Relaxed surfaces of CeOBr2 (P63/mmc)

Miller indices refer to the conventional cell with roughly a = 3.9 Å, c = 15.3 Å. A slab's termination, or an adsorbate's site, needn't be the most stable one. Unless it was free, the lattice is the bulk crystal's, which may come from another functional.

A (0001) slab (4 Br, 2 Ce and 2 O atoms), relaxed in r2SCAN+rVV10:
8
Lattice="3.8651 0 0 -1.9326 3.3473 0 0 0 27.0314" pbc="T T F"
Br 0 2.232 7.79
Ce 0 0 9.886
O 1.933 1.116 9.886
Br 0 2.232 11.983
Br 1.933 1.116 15.049
Ce 0 0 17.145
O 0 2.232 17.145
Br 1.933 1.116 19.241
